Relaxed structures: P63mc PbI2(0001) [4H polytype] on Pnma SnS(100)

2 cells of PbI2(0001) on 2 of SnS(100), with [11-20] along [001]; the film is strained by +0.1% and −3.1% in the plane and +1.5% along its normal. The learned potential PET-MAD placed the film on the substrate, for up to three pairs of terminations. DFT then relaxed up to 6 Å on each side of the interface, with the rest of the substrate held and the rest of the film rigid, and the same atoms of each slab alone.

The interface (16 I, 8 Pb, 16 S and 16 Sn atoms), relaxed in r2SCAN+rVV10:
56
Lattice="0 4.4259 0 -7.9245 0 0 0 0 64" pbc="T T F"
Sn -4.958 3.968 7.774
Sn -0.996 3.968 7.774
S -6.939 2.235 8.138
S -2.977 2.235 8.138
S -4.96 0.009 10.339
S -0.998 0.009 10.339
Sn -6.944 1.739 10.687
Sn -2.982 1.739 10.687
Sn -4.953 2.769 13.385
Sn -0.991 2.769 13.385
S -6.934 0.069 13.732
S -2.972 0.069 13.732
S -4.953 2.282 15.976
S -0.991 2.282 15.976
Sn -6.934 0.557 16.322
Sn -2.972 0.557 16.322
Sn -4.953 3.869 18.967
Sn -0.991 3.869 18.967
S -6.934 2.144 19.313
S -2.972 2.144 19.313
S -4.953 4.356 21.557
S -0.991 4.356 21.557
Sn -6.934 1.656 21.904
Sn -2.972 1.656 21.904
Sn -4.947 2.693 24.61
Sn -0.985 2.717 24.559
S -6.922 0.017 24.948
S -2.971 0.017 24.95
S -0.983 2.232 27.11
S -4.945 2.219 27.181
Sn -6.943 0.482 27.5
Sn -2.946 0.482 27.5
I -4.94 0.412 30.895
I -0.967 2.633 30.862
Pb -2.318 0.42 32.785
Pb -6.295 2.627 32.808
I -7.645 0.414 34.722
I -3.673 2.631 34.707
I -5.056 0.415 38.041
I -1.094 2.628 38.041
Pb -7.669 0.418 39.96
Pb -3.706 2.631 39.96
I -2.359 0.415 41.88
I -6.321 2.628 41.88
I -4.987 0.416 45.209
I -1.025 2.628 45.209
Pb -2.376 0.415 47.13
Pb -6.339 2.628 47.13
I -7.687 0.415 49.049
I -3.725 2.628 49.049
I -5.095 0.414 52.39
I -1.132 2.627 52.39
Pb -7.7 0.417 54.304
Pb -3.738 2.63 54.304
I -2.386 0.412 56.227
I -6.348 2.625 56.227

The strained slab of P63mc PbI2(0001) [4H polytype] alone (16 I and 8 Pb atoms), relaxed in r2SCAN+rVV10:
24
Lattice="0 4.4259 0 -7.9245 0 0 0 0 38.4" pbc="T T F"
I -4.928 0.413 6.512
I -0.968 2.619 6.512
Pb -2.321 0.411 8.437
Pb -6.282 2.63 8.435
I -7.638 0.415 10.35
I -3.676 2.62 10.355
I -5.05 0.415 13.702
I -1.088 2.628 13.702
Pb -7.663 0.418 15.621
Pb -3.701 2.63 15.621
I -2.353 0.415 17.541
I -6.315 2.628 17.541
I -4.982 0.415 20.87
I -1.019 2.628 20.87
Pb -2.371 0.415 22.791
Pb -6.333 2.628 22.791
I -7.681 0.415 24.71
I -3.719 2.628 24.71
I -5.089 0.414 28.051
I -1.127 2.627 28.051
Pb -7.695 0.417 29.966
Pb -3.732 2.63 29.966
I -2.38 0.412 31.888
I -6.342 2.625 31.888
